Relaxed surfaces of Cu2HgO4 (I41/a)

Miller indices refer to the conventional cell with roughly a = 5.8 Å, c = 9.6 Å. A slab's termination, or an adsorbate's site, needn't be the most stable one. Unless it was free, the lattice is the bulk crystal's, which may come from another functional.

A (001) slab (24 Cu, 12 Hg and 48 O atoms), relaxed in r2SCAN+U:
84
Lattice="5.7592 0 0 0 11.5184 0 0 0 28.1744" pbc="T T F"
Cu 1.439 5.693 7.599
Cu 1.439 11.452 7.599
O 5.601 0.803 7.762
O 3.037 4.824 7.762
O 5.601 6.562 7.762
O 3.037 10.583 7.762
Hg 4.319 2.813 8.211
Hg 4.319 8.572 8.211
O 2.469 1.383 8.403
O 0.41 4.243 8.402
O 2.469 7.142 8.403
O 0.41 10.002 8.402
Cu 3.035 5.682 9.382
Cu 5.602 5.703 9.382
Cu 3.035 11.441 9.382
Cu 5.602 11.462 9.382
O 5.183 1.56 10.131
O 3.455 4.066 10.13
O 5.183 7.319 10.131
O 3.455 9.825 10.13
Hg 1.44 2.813 10.427
Hg 1.44 8.572 10.427
O 2.783 0.79 10.984
O 0.097 4.835 10.984
O 2.783 6.549 10.984
O 0.097 10.594 10.984
Cu 4.339 1.403 11.751
Cu 4.3 4.223 11.75
Cu 4.339 7.162 11.751
Cu 4.3 9.982 11.75
O 0.157 2.003 12.454
O 2.723 3.622 12.454
O 0.157 7.763 12.454
O 2.723 9.382 12.454
Hg 1.44 5.692 12.88
Hg 1.44 11.452 12.88
O 3.523 1.243 13.381
O 5.116 4.382 13.381
O 3.523 7.003 13.381
O 5.116 10.141 13.381
Cu 0 2.813 14.087
Cu 2.88 2.813 14.087
Cu 0 8.572 14.087
Cu 2.88 8.572 14.087
O 0.643 1.243 14.793
O 2.236 4.382 14.793
O 0.643 7.003 14.793
O 2.236 10.141 14.793
Hg 4.319 5.692 15.294
Hg 4.319 11.452 15.294
O 3.036 2.003 15.72
O 5.603 3.622 15.72
O 3.036 7.763 15.72
O 5.603 9.382 15.72
Cu 1.459 1.403 16.424
Cu 1.42 4.223 16.424
Cu 1.459 7.162 16.424
Cu 1.42 9.982 16.424
O 5.662 0.79 17.19
O 2.977 4.835 17.19
O 5.662 6.549 17.19
O 2.977 10.594 17.19
Hg 4.319 2.813 17.747
Hg 4.319 8.572 17.747
O 2.304 1.56 18.044
O 0.576 4.066 18.044
O 2.304 7.319 18.044
O 0.576 9.825 18.044
Cu 0.156 5.682 18.792
Cu 2.723 5.703 18.792
Cu 0.156 11.441 18.792
Cu 2.723 11.462 18.792
O 5.348 1.383 19.771
O 3.289 4.243 19.772
O 5.348 7.142 19.771
O 3.289 10.002 19.772
Hg 1.44 2.813 19.963
Hg 1.44 8.572 19.963
O 2.721 0.803 20.413
O 0.157 4.824 20.413
O 2.721 6.562 20.413
O 0.157 10.583 20.413
Cu 4.319 5.693 20.576
Cu 4.319 11.452 20.576

A (211) slab (40 Cu, 20 Hg and 80 O atoms), relaxed in r2SCAN+U:
140
Lattice="10.2374 0 0 2.2043 12.2073 0 0 0 26.5561" pbc="T T F"
O 1.946 0.34 7.605
O 3.264 10.301 7.694
O 9.328 3.605 7.793
O 3.74 6.813 7.819
O 8.381 9.926 7.921
Cu 2.45 11.879 7.865
O 6.721 3.006 7.987
O 10.766 9.365 8.025
O 7.356 0.574 8.092
Cu 8.325 2.122 8.095
Hg 5.189 1.463 8.205
Hg 5.801 7.374 8.165
Hg 2.273 8.211 8.23
Cu 9.243 8.337 8.186
Cu 4.904 10.986 8.157
Cu 10.182 11.09 8.249
O 5.5 5.172 8.281
Cu 9.57 5.265 8.329
O 1.864 4.82 8.401
Cu 3.671 5.018 8.367
O 10.318 6.903 8.394
O 7.86 7.179 8.438
O 6.56 11.729 8.433
O 9.893 1.259 8.464
Hg 1.373 2.699 8.595
O 5.475 9.438 8.933
O 3.81 3.295 8.972
Cu 6.448 4.127 9.436
Cu 7.622 10.54 9.446
O 9.05 5.017 10.08
O 10.425 11.241 10.164
Hg 1.285 5.843 10.483
O 8.518 9.355 10.546
O 1.956 1.316 10.639
O 7.339 3.014 10.594
O 3.194 7.453 10.626
O 4.675 1.596 10.667
O 5.837 7.653 10.723
Cu 10.339 9.477 10.742
Hg 2.37 11.925 10.671
Cu 3.451 0.243 10.793
Cu 4.018 3.28 10.825
Cu 9.138 3.3 10.787
Cu 4.612 6.305 10.845
Cu 5.212 9.37 10.774
O 6.071 5.176 10.913
O 1.911 9.606 10.867
O 4.495 11.053 10.896
O 0.698 3.532 10.972
Hg 8.016 6.955 10.967
O 7.126 11.377 11.005
Hg 6.881 0.783 11.141
O 3.396 4.974 11.074
O 10.309 7.719 11.356
O 9.2 1.626 11.543
Cu 2.754 8.504 12.046
Cu 1.579 2.383 12.099
O 5.298 9.346 12.618
O 4.2 3.214 12.655
Hg 6.62 4.028 12.91
O 11.196 5.895 12.939
Hg 7.705 10.115 12.91
O 8.539 5.676 12.995
O 9.611 11.741 13.076
O 12.279 12.039 13.121
O 2.469 1.258 13.245
O 3.597 7.392 13.233
Cu 10.538 7.587 13.186
Cu 4.298 1.49 13.288
O 6.123 1.721 13.323
Cu 9.979 4.557 13.278
Cu 5.421 7.623 13.268
O 7.251 7.856 13.311
Cu 11.081 10.66 13.278
Cu 9.419 1.526 13.37
O 9.882 9.281 13.435
O 2.313 9.58 13.48
O 8.761 3.218 13.617
O 1.18 3.437 13.561
Hg 3.1 5.085 13.646
Hg 4.219 11.206 13.646
O 5.52 5.899 13.901
O 6.626 11.975 13.938
Cu 6.965 0.609 14.51
Cu 8.141 6.73 14.457
O 10.757 7.487 15.013
O 9.648 1.394 15.2
Hg 2.839 8.331 15.415
O 6.324 4.139 15.482
Hg 1.704 2.159 15.589
O 3.648 3.937 15.643
O 9.022 5.581 15.584
O 4.798 9.943 15.551
Cu 5.107 2.808 15.711
Cu 5.701 5.833 15.731
O 7.429 10.267 15.66
O 10.013 11.715 15.689
O 3.882 1.46 15.833
Cu 10.819 5.813 15.769
Cu 6.268 8.871 15.763
Cu 11.822 11.844 15.814
Cu 6.712 11.95 15.782
O 6.526 1.66 15.93
O 5.045 7.517 15.89
O 7.764 7.797 15.917
Hg 9.554 9.395 15.885
O 2.381 6.099 15.962
O 3.406 11.966 16.01
Hg 8.434 3.27 16.073
O 11.736 10.08 16.392
O 10.908 4.097 16.476
Cu 3.271 4.987 17.12
Cu 4.302 10.78 17.11
O 5.91 5.818 17.584
O 6.449 11.883 17.623
Hg 8.346 6.415 17.962
O 1.86 1.934 18.118
O 10.064 7.855 18.092
O 5.364 9.592 18.123
O 9.639 2.21 18.163
Cu 10.387 3.848 18.227
Cu 6.049 4.096 18.189
O 7.856 4.293 18.155
Hg 7.447 0.902 18.326
O 4.22 3.942 18.275
Cu 11.98 10.23 18.307
Cu 0.477 0.776 18.37
Hg 3.919 1.739 18.391
Hg 4.53 7.65 18.351
Cu 7.02 10.334 18.399
Cu 1.395 6.991 18.461
O 2.363 8.539 18.464
O 11.396 11.955 18.531
O 2.999 6.107 18.569
O 3.543 11.395 18.635
O 5.98 2.3 18.737
Cu 9.474 9.441 18.691
O 10.629 5.508 18.763
O 8.66 11.019 18.862
O 7.774 8.773 18.951

A (110) slab (24 Cu, 12 Hg and 48 O atoms), relaxed in r2SCAN+U:
84
Lattice="6.2023 0 0 1.7093 12.2863 0 0 0 26.3571" pbc="T T F"
O 3.027 0.28 6.714
O 7.784 12.168 7.315
O 6.112 6.053 7.409
Cu 3.449 11.419 7.428
O 4.8 6.015 7.509
Hg 2.929 2.148 7.679
Cu 5.962 11.679 7.715
Hg 3.961 7.921 8.143
O 1.738 7.605 8.31
O 2.956 9.864 8.408
O 2.095 3.821 8.61
Cu 7.417 9.259 8.848
O 1.085 1.515 8.876
Cu 7.046 6.136 9.021
Cu 0.099 0.054 9.126
Cu 6.618 3.15 9.195
O 6.788 10.936 9.271
O 5.77 8.628 9.41
O 4.946 2.482 9.576
O 6.044 4.779 9.74
Hg 3.727 4.6 10.069
Hg 4.564 10.794 10.252
O 4.144 6.932 10.482
O 3.283 0.732 10.565
O 1.795 6.141 10.625
O 2.532 12.178 10.814
Cu 5.704 7.708 11.038
Cu 2.606 7.713 11.088
Cu 1.727 1.49 11.195
Cu 4.843 1.524 11.156
O 2.576 3.062 11.612
O 3.455 9.278 11.583
O 7.251 8.493 11.662
O 6.386 2.276 11.82
Hg 0.647 4.613 12.121
Hg 7.686 10.738 12.276
O 4.463 4.504 12.489
O 5.616 6.785 12.63
O 5.365 10.643 12.598
O 4.767 0.603 12.758
Cu 3.949 6.146 13.112
Cu 3.528 3.072 13.179
Cu 4.383 9.215 13.179
Cu 4.817 12.283 13.245
O 2.29 5.54 13.599
O 3.15 11.645 13.727
O 3.402 7.786 13.759
O 2.594 1.639 13.868
Hg 1.081 7.692 14.081
Hg 6.41 1.53 14.236
O 0.671 3.868 14.537
O 4.481 3.081 14.745
O 1.516 9.937 14.695
O 5.311 9.152 14.774
Cu 2.214 4.62 15.202
Cu 5.33 4.653 15.162
Cu 3.062 10.722 15.319
Cu 6.16 10.717 15.269
O 6.234 6.252 15.543
O 5.262 0.002 15.732
O 3.774 5.411 15.792
O 4.622 11.497 15.875
Hg 4.202 7.636 16.105
Hg 3.33 1.543 16.288
O 1.013 1.364 16.617
O 2.111 3.661 16.781
O 2.997 9.801 16.947
O 1.978 7.493 17.086
Cu 0.439 2.993 17.162
Cu 6.958 6.09 17.231
Cu 0.011 0.007 17.336
O 5.972 4.628 17.481
Cu 1.35 9.171 17.51
O 4.962 2.322 17.747
O 5.81 8.565 17.949
O 7.028 10.824 18.047
Hg 4.805 10.509 18.214
Cu 2.804 6.75 18.642
Hg 4.128 3.995 18.679
O 2.257 0.128 18.848
O 0.945 0.09 18.948
Cu 5.317 7.011 18.929
O 0.982 6.262 19.042
O 4.03 5.863 19.644

A (103) slab (32 Cu, 16 Hg and 64 O atoms), relaxed in r2SCAN+U:
112
Lattice="10.2374 0 0 3.2399 11.0533 0 0 0 25.1541" pbc="T T F"
O 9.741 2.691 7.272
O 2.702 5.521 7.347
O 9.158 10.732 7.373
O 6.631 10.682 7.522
O 4.627 3.574 7.646
Cu 4.604 5.46 7.587
Hg 11.216 10.703 7.622
O 13.241 10.991 7.557
Hg 9.412 4.599 7.935
O 5.202 7.101 8.109
O 8.788 6.637 8.231
O 3.551 0.761 8.254
Cu 5.364 1.21 8.401
O 7.014 2.016 8.364
Cu 6.951 6.839 8.426
Cu 7.939 9.727 8.442
Cu 10.4 1.515 8.495
Cu 2.323 6.803 8.463
Hg 4.312 9.369 8.669
Hg 2.729 3.49 8.809
Cu 6.06 3.679 8.757
O 12.265 8.409 9.168
O 10.919 3.005 9.452
O 9.255 9.163 9.509
O 6.593 9.245 9.608
O 7.585 3.968 9.702
Cu 9.699 7.406 9.712
O 0.857 0.43 9.804
Cu 8.032 2.215 9.924
O 2.599 5.89 9.999
O 8.356 0.429 10.145
O 4.879 4.146 10.124
O 10.16 5.707 10.127
O 5.05 1.496 10.265
O 6.956 6.75 10.295
Hg 3.018 0.577 10.834
Hg 4.698 6.192 10.94
O 3.936 8.541 10.924
Cu 12.34 8.364 11.009
Cu 7.254 8.355 11.094
Cu 9.874 0.124 11.164
O 2.374 2.954 11.213
O 10.55 8.057 11.201
Cu 10.809 2.823 11.309
Cu 11.557 5.542 11.274
O 8.981 2.674 11.404
Cu 5.513 2.918 11.35
Hg 9.802 10.582 11.43
Hg 8.179 5.095 11.634
O 7.494 9.964 11.986
O 4.37 10.883 12.177
O 5.905 4.415 12.333
O 2.753 5.255 12.397
Cu 4.805 9.13 12.438
O 7.926 7.404 12.533
O 6.276 1.779 12.571
O 10.344 5.246 12.621
O 11.994 10.87 12.583
Cu 3.229 3.519 12.716
O 5.28 7.394 12.757
O 12.365 8.234 12.821
O 3.663 1.766 12.977
O 10.776 2.685 13.168
Hg 10.091 7.554 13.52
Hg 8.469 2.067 13.724
Cu 12.758 9.731 13.804
Cu 7.462 9.826 13.845
O 9.29 9.975 13.75
Cu 6.714 7.107 13.881
O 5.659 9.695 13.942
Cu 5.157 1.472 13.99
O 7.721 4.592 13.953
Cu 5.93 4.285 14.146
Cu 11.016 4.295 14.06
O 4.097 4.108 14.231
Hg 3.335 6.457 14.214
Hg 1.776 1.019 14.32
O 9.981 0.099 14.889
O 11.314 5.899 14.859
O 6.675 1.166 15.009
O 8.11 6.942 15.027
O 3.154 8.503 15.03
O 5.434 6.759 15.155
Cu 10.239 10.434 15.23
O 3.937 1.166 15.35
Cu 8.571 5.243 15.442
O 1.44 3.404 15.546
O 10.686 8.681 15.452
O 9.015 3.486 15.645
O 7.351 9.644 15.702
O 6.006 4.24 15.986
Hg 5.304 9.16 16.345
Cu 12.21 8.97 16.397
Hg 3.721 3.28 16.485
Cu 4.631 0.081 16.659
Cu 10.331 2.923 16.712
Cu 5.71 5.846 16.691
Cu 11.32 5.81 16.728
Cu 9.667 0.386 16.753
O 11.257 10.633 16.79
O 1.242 0.835 16.901
O 9.483 6.012 16.923
O 2.832 5.548 17.045
Hg 8.859 8.05 17.219
Hg 7.054 1.946 17.532
O 3.407 9.075 17.508
O 5.029 1.658 17.597
O 1.402 1.967 17.632
Cu 3.429 7.189 17.567
O 9.113 1.917 17.781
O 5.331 7.128 17.807
O 8.53 9.958 17.882

A (323) slab (32 Cu, 16 Hg and 64 O atoms), relaxed in r2SCAN+U with the first 41 atoms held:
112
Lattice="10.2374 0 0 -2.6555 10.661 0 0 0 25.5385" pbc="T T F"
Hg 6.868 1.743 10.802
O 9.23 2.612 10.957
O 4.95 0.131 11.09
O -0.354 10.558 11.223
Cu 1.62 3.515 11.335
O 3.588 8.635 11.31
Cu 0.292 8.845 11.335
Cu 5.411 8.845 11.335
O 0.939 7.132 11.447
O 7.234 9.055 11.36
O -1.71 6.898 11.58
O 4.248 4.417 11.713
Hg 6.609 5.287 11.868
Cu -0.259 5.877 12.046
Hg 3.11 6.468 12.224
O 5.472 7.338 12.378
O 1.193 4.857 12.511
O 8.781 4.622 12.645
O 2.486 2.699 12.732
Cu 4.309 2.909 12.757
Cu 9.427 2.909 12.757
O 6.132 3.119 12.782
Cu 8.1 8.24 12.757
O -0.163 1.196 12.869
O 7.425 0.962 13.002
O 0.49 9.142 13.135
Hg 2.852 10.012 13.29
Cu 6.221 10.603 13.468
Hg 2.008 0.532 13.645
O 4.37 1.402 13.8
O 7.672 9.582 13.933
O 5.023 9.348 14.066
Cu 6.998 2.304 14.178
O -1.272 7.425 14.153
Cu 0.551 7.635 14.178
Cu 5.67 7.635 14.178
O 2.374 7.845 14.203
O 6.316 5.922 14.291
O 3.667 5.687 14.424
O -0.612 3.207 14.557
Hg 1.749 4.076 14.712
O 0.073 2.508 7.044
O 6.588 2.527 7.105
Cu 8.394 2.498 7.242
O 8.202 4.254 7.256
O 8.725 0.679 7.452
Cu 0.339 0.765 7.535
O 2.149 0.809 7.474
Hg 1.878 3.325 7.724
Hg 5.42 1.115 7.825
O 3.782 3.869 8.089
Cu 6.934 4.788 8.354
O -2 9.845 8.432
Cu 5.697 9.882 8.46
Cu -0.166 10.032 8.511
O 1.692 10.193 8.514
O 5.828 8.126 8.709
O 3.075 8.018 8.774
O -0.941 5.808 9.051
Hg 1.208 6.524 9.093
Cu 4.515 6.929 9.151
Hg 7.93 7.557 9.385
O 5.907 5.785 9.501
O -0.031 8.542 9.543
O 3.294 5.765 9.794
O 7.466 3.878 9.851
Cu 4.028 4.085 9.878
Cu -0.982 4.175 9.937
O 0.806 4.328 9.94
Cu 2.686 9.402 9.91
O 4.713 2.39 10.053
O 2.021 2.146 10.186
O 5.353 10.374 10.222
Hg 0.169 0.584 10.559
Cu 3.496 1.155 10.637
Cu 5.129 4.679 14.853
Hg 8.505 5.27 15.192
O 0.586 6.089 15.184
O 6.604 3.689 15.284
O 3.963 3.399 15.41
O 7.872 1.479 15.553
Cu 4.69 1.732 15.58
Cu 3.195 7.031 15.617
Cu 9.681 1.725 15.668
O 2.495 10.611 15.71
O 1.264 1.991 15.781
O 5.886 7.974 15.987
O -0.253 10.401 15.955
Hg -2.018 8.699 16.221
Cu 1.248 9.384 16.369
Hg 4.623 9.837 16.363
O 2.65 8.305 16.817
O 9.653 0.308 16.866
O 0.088 8.097 16.929
O 4.095 6.297 17.012
Cu 0.717 6.426 16.985
Cu 5.911 6.441 17.002
O 7.715 6.596 16.962
Cu 2.322 1.196 17.087
O 5.296 2.166 17.309
O 1.492 4.84 17.266
O -1.024 4.216 17.399
Hg 7.286 3.364 17.563
Cu 0.533 3.426 17.904
Hg 3.756 4.159 17.855
O 5.802 4.934 18.042
O 3.544 0.405 18.215
Cu 5.294 0.595 18.188
O 2.209 2.668 18.209
Cu 8.688 1.083 18.258
O 7.063 0.234 18.373
O -0.276 2.111 18.82

A (314) slab (32 Cu, 16 Hg and 64 O atoms), relaxed in r2SCAN+U with the first 42 atoms held:
112
Lattice="6.2023 0 0 -0.8547 17.4093 0 0 0 25.4396" pbc="T T F"
Cu 4.865 5.174 10.663
Cu 4.438 13.878 10.663
O 4.651 7.962 10.864
O 0.818 10.092 10.985
Hg 4.652 10.479 11.022
O 0.334 4.531 11.063
O 5.377 15.366 11.185
Cu 0.427 2.727 11.381
Cu 3.528 2.727 11.381
O 0.826 7.496 11.577
O 0.52 0.922 11.699
Hg 1.551 12.384 11.74
O 5.385 12.77 11.777
O 1.551 14.9 11.899
Cu 2.192 0.279 12.1
Cu 1.764 8.984 12.1
O 1.978 3.068 12.301
O 4.346 5.198 12.422
Hg 1.978 5.584 12.459
O 3.008 17.046 12.5
O 2.703 10.472 12.622
Cu 0 15.242 12.818
Cu 3.101 15.242 12.818
O 4.354 2.602 13.014
O 3.194 13.437 13.136
Hg 5.079 7.49 13.177
O 2.711 7.876 13.214
O 5.079 10.006 13.336
Cu 5.293 4.09 13.537
Cu 4.865 12.794 13.537
O 4.651 15.583 13.738
O 1.672 0.304 13.859
Hg 5.506 0.69 13.896
O 0.334 12.152 13.937
O 0.029 5.578 14.059
Cu 0.427 10.347 14.255
Cu 3.528 10.347 14.255
O 0.826 15.117 14.451
Hg 2.405 2.595 14.614
O 0.52 8.542 14.573
O 0.037 2.981 14.651
O 2.406 5.112 14.773
O 4.445 1.053 7.263
O 2.447 15.05 7.324
O 3.168 4.872 7.398
Cu 2.667 16.856 7.386
Hg 3.912 2.996 7.479
O 4.251 12.438 7.491
Cu 6.158 0.575 7.617
O 2.205 10.551 7.588
Hg 4.065 9.451 7.698
O 0.911 2.175 7.937
Cu 4.314 6.184 7.913
Cu 4.038 14.52 7.902
O 0.711 17.208 8.064
O 5.269 7.727 8.201
O -0.425 14.209 8.281
Cu -0.351 12.401 8.406
Cu 2.751 12.173 8.48
O -0.336 10.603 8.691
Hg 1.426 4.75 8.855
O 5.442 5.115 8.921
O 1.544 7.327 9.03
Cu 1.957 1.271 9.114
Cu 1.362 10.067 9.22
O 1.189 12.583 9.33
Hg 1.149 15.242 9.53
O 3.564 15.138 9.611
O 2.585 2.833 9.794
O 2.943 9.411 9.846
Cu -0.017 7.65 9.906
Cu 3.062 7.59 10.012
O 3.519 12.429 10.147
O 2.743 0.175 10.332
O 3.186 5.792 10.263
Hg 4.223 17.313 10.414
O 5.074 2.335 10.466
Cu 2.155 7.878 14.946
Cu 1.809 16.605 14.909
O 1.978 10.739 15.141
Hg 2.106 13.219 15.198
O 3.611 0.664 15.399
O 3.826 7.297 15.386
O 4.487 12.887 15.378
Cu 3.988 5.506 15.625
Cu 0.857 5.444 15.738
O 4.139 3.694 15.753
O 4.263 10.225 15.916
O 2.689 15.331 15.993
Hg 5.065 15.304 16.086
O 5.965 0.618 16.441
Cu 5.68 2.971 16.398
Cu 5.344 11.592 16.471
O 5.491 5.845 16.605
O 1.439 7.749 16.631
Hg 5.403 8.309 16.894
O 1.214 2.482 17.017
Cu 1.314 0.677 17.311
O 1.354 12.882 17.342
O 0.055 12.99 17.287
O 0.462 16.245 17.332
Hg 2.194 10.054 17.434
O 1.757 5.34 17.46
O 0.056 10.348 17.476
Cu 4.592 0.709 17.647
Cu 2.228 16.169 17.577
Cu 2.58 6.938 17.77
Hg 2.974 3.644 17.895
O 4.771 2.542 17.975
O 3.944 16.33 17.962
O 3.455 8.421 18.202
O 2.874 0.466 18.388

A (310) slab (24 Cu, 12 Hg and 48 O atoms), relaxed in r2SCAN+U with the first 31 atoms held:
84
Lattice="9.3563 0 0 -4.6781 9.1061 0 0 0 24.741" pbc="T T F"
O 6.333 0.787 10.386
O 0.684 7.414 10.38
Hg -1.17 2.277 10.712
O 6.333 3.766 11.039
O 5.362 6.245 11.044
Cu 4.678 0.911 11.168
Cu -2.339 5.464 11.168
O -0.684 4.682 11.291
O -1.655 7.162 11.297
Hg -3.509 8.651 11.623
O 3.023 1.034 11.949
O 3.994 3.513 11.955
Cu 2.339 2.732 12.078
Cu 0 7.285 12.078
O 0.684 1.95 12.202
O 1.655 4.43 12.207
Hg 3.509 5.919 12.534
O 5.362 0.782 12.866
O 1.655 7.408 12.86
Cu 7.017 0 12.989
Cu 0 4.553 12.989
O 7.701 1.698 13.118
O 3.994 8.325 13.112
Hg 5.848 3.187 13.444
O -1.655 4.676 13.77
O -0.684 7.156 13.776
Cu 0 1.821 13.9
Cu -2.339 6.374 13.9
O 5.362 5.593 14.023
O -3.023 8.072 14.029
Hg 3.509 0.455 14.355
O 7.847 0.34 7.312
O 1.999 5.991 7.327
Cu 2.527 7.748 7.46
O 0.8 8.406 7.459
Hg 3.617 4.861 7.63
O 4.358 7.472 7.74
Cu 0.176 0.172 8.043
Hg 5.982 1.382 8.06
O 0.847 1.949 8.102
Cu 0.009 3.538 8.13
O -0.729 5.204 8.218
O 7.563 2.938 8.329
Cu 6.915 4.626 8.436
O 5.22 3.841 8.471
Hg -0.964 7.626 8.504
O -2.877 6.37 8.597
O -2.788 9.033 8.727
Cu 2.409 1.647 9.027
O 4.078 1.107 9.447
Cu 4.851 6.736 9.382
O 2.819 3.4 9.558
Hg 1.229 5.177 9.876
O 3.149 6.636 10.106
O 8.693 0.028 10.232
Cu 4.599 3.621 10.251
Cu 2.386 8.257 10.307
O 1.662 1.875 14.618
O 0.717 4.35 14.649
Cu 2.375 3.531 14.738
O 3.102 5.185 14.801
Cu 4.683 8.354 14.833
O 4.029 2.673 14.911
Hg 1.395 6.763 15.023
O 2.971 8.541 15.476
O -0.757 1.894 15.572
Cu 4.662 5.401 15.696
Cu 7.066 1.049 16.091
O 6.348 2.741 16.355
Hg -1.279 4.277 16.409
O 6.224 5.726 16.529
O -3.906 8.512 16.522
Cu -2.428 7.41 16.693
O -1.296 8.833 16.73
Cu 4.573 2.777 16.787
Hg 1.058 1.548 17.018
O 5.727 0.394 17.098
O -0.925 6.477 17.051
Cu 0.239 7.854 17.101
O 1.653 6.495 17.166
O 3.97 4.932 17.302
O 2.854 2.893 17.381
Cu 2.151 4.603 17.357
O 0.557 3.689 17.516

A (411) slab (32 Cu, 16 Hg and 64 O atoms), relaxed in r2SCAN+U with the first 42 atoms held:
112
Lattice="10.2374 0 0 -0.5844 10.9712 0 0 0 25.031" pbc="T T F"
O 8.815 0.854 10.514
O 0.462 2.534 10.541
Cu 3.758 2.678 10.696
Cu 8.876 2.678 10.696
Cu 8.584 8.164 10.696
O 7.054 2.822 10.851
O 8.938 4.502 10.879
O -0.202 9.243 11.003
O 7.387 9.507 11.053
Hg 5.215 8.498 11.214
Cu 6.188 1.296 11.387
Hg 6.576 5.065 11.56
O 4.404 4.056 11.721
O 1.755 4.32 11.771
O 2.853 9.061 11.896
O 4.737 10.741 11.923
Cu 3.207 5.399 12.078
Cu 2.914 10.885 12.078
Cu 8.033 10.885 12.078
O 1.676 0.057 12.233
O 3.56 1.738 12.26
O 4.658 6.478 12.385
O 2.009 6.743 12.435
Hg -0.163 5.734 12.596
Cu 0.226 9.503 12.769
Hg 1.198 2.3 12.941
O 9.264 1.291 13.102
O 6.615 1.556 13.153
O 7.713 6.296 13.277
O 9.597 7.977 13.304
Cu 8.066 2.635 13.459
Cu 2.656 8.121 13.459
Cu 7.774 8.121 13.459
O 5.951 8.264 13.614
O 7.835 9.945 13.642
O 9.518 3.714 13.766
O 6.869 3.979 13.816
Hg 4.697 2.97 13.977
Cu 5.085 6.738 14.15
Hg 5.474 10.507 14.323
O 3.302 9.498 14.484
O 0.653 9.763 14.534
O 0.432 7.812 6.864
Hg 0.718 5.895 7.413
O 0.611 1.498 7.575
O 8.088 1.754 7.638
Cu 9.047 8.159 7.709
O 8.423 6.442 7.757
Cu 1.214 9.283 7.836
Hg 2.446 2.407 7.896
Cu 9.557 2.776 7.923
O 9.634 9.859 7.896
O 5.11 10.204 7.999
O 0.668 4.011 8.244
Hg 7.328 10.765 8.247
O 8.305 4.06 8.288
O 7.405 8.643 8.264
Hg 6.33 3.166 8.523
Cu 4.488 8.59 8.493
Cu 6.535 7.051 8.555
O 5.667 5.425 8.676
O 2.768 9.661 8.672
Cu 4.469 0.113 9.039
O 3.954 3.549 8.987
Cu 3.927 5.429 9.15
Cu 8.836 5.482 9.303
O 2.136 5.592 9.521
O 3.887 7.213 9.478
O 5.738 1.244 9.594
Hg 0.799 0.274 9.796
O 3.135 1.127 9.818
Cu 1.228 4.122 10.047
O 9.723 6.844 10.186
Hg 1.676 7.793 10.284
O 7.063 7.094 10.514
O 4.202 5.167 14.577
O 2.326 3.509 14.72
Cu 2.404 5.357 14.838
Cu 2.108 10.831 14.799
Cu 7.52 5.382 14.86
O 0.59 5.59 14.952
O 2.552 7.164 15.002
O 4.162 0.964 15.085
O 1.443 1.165 15.12
Hg 9.585 0.258 15.377
Cu 9.938 4.122 15.533
O 8.236 6.875 15.744
Hg 0.069 7.799 15.843
O 5.616 6.737 15.9
O 7.459 0.808 16.058
O 9.18 2.609 16.138
Cu 2.094 2.445 16.217
Cu 7.391 2.624 16.35
O 7.262 4.446 16.449
Cu 6.899 7.88 16.432
O 5.616 2.562 16.717
O 7.911 9.383 16.763
Cu 4.782 0.961 16.872
Hg 5.025 4.738 17.033
Cu 6.318 10.35 17.014
Hg 3.555 8.129 17.064
O 1.401 8.769 17.291
O 2.916 3.551 17.372
O 0.1 4.613 17.419
O 5.653 8.747 17.438
O 3.413 10.435 17.503
Cu 1.926 5.019 17.619
Cu 1.601 10.543 17.557
O 0.591 0.477 17.721
O 0.319 5.924 17.737
O 1.636 1.356 17.8
O 3.417 6.024 17.808
